Mo6RuCo (Pm-3)

This crystal was derived from V6RuCo (Pm-3; itself a constructed crystal) by replacing V by Mo.

Method
The DFT code relaxed the cell in r2SCAN, with the DFT code's soft PAW datasets, plane waves to 500 eV, Gaussian smearing of 0.1 eV. A copy was also relaxed with the hybrid HSE06, PBEsol and the machine-learned potential PET-OMat-S.

Computing times, on virtual CPUs of a shared AMD EPYC server
Method | k-points | One run
r2SCAN | 8×8×8 | 74 s on 1 CPU
PBEsol | 8×8×8 | 50 s on 1 CPU
r2SCAN+rVV10 | 8×8×8 | 43 s on 1 CPU
HSE06 | 7×7×7 | 39 s on 12 CPUs
HISS | 7×7×7 | 43 s on 12 CPUs
PET-OMat-S | n/a | under 1 s on 1 CPU
One run is the wall time to compute the 8-atom cell from scratch, at fixed geometry with those k-points, plus any analysis of its bands, orbitals and charges, which differs between methods.

r2SCAN tends to overstate a metal's moments. HSE06 tends to make a metal's bands too wide and its moments too large, so a GGA is often nearer to measurement. The density of states is a broadened average over interpolated bands, and can be 20% or more from the value at the Fermi level itself. Bulk Mo6RuCo was computed with parallel spins. At its relaxed geometry under PBEsol, one antiparallel start ends within 15 meV per magnetic atom, so the true order is left open. That test may not hold for r2SCAN, which finds much larger moments.

Structure
The crystal is cubic, Pm-3 (No. 200), with a = 4.920 Å. Its sites are Mo 6f (0, 1/2, 0.247); Co 1a (0, 0, 0); Ru 1b (1/2, 1/2, 1/2).

Stability
At 0 K, PBEsol finds no imaginary vibration at the zone centre. In r2SCAN it is unstable against its elements.

Properties
Property | r2SCAN | HSE06 | PBEsol | PET-OMat-S
Formation energy (eV/atom) | 0.089 | n/a | 0.062 | 0.053
Spin moment per atom (μB) | 0.38 | 0.52 | 0.14 | n/a
Volume per atom (Å³) | 14.89 | n/a | 14.55 | 14.95
Bulk modulus (GPa) | n/a | n/a | 280 | 256
Density of states at E_F (states/eV per atom) | 1.01 | 0.57 | 1.27 | n/a
Shear modulus (GPa) | n/a | n/a | 106 | 100
Debye temperature from elasticity (K) | n/a | n/a | 434 | 424

It has no band gap in r2SCAN, and the states at the Fermi level are mainly Mo d. It has none in HSE06 or HISS either.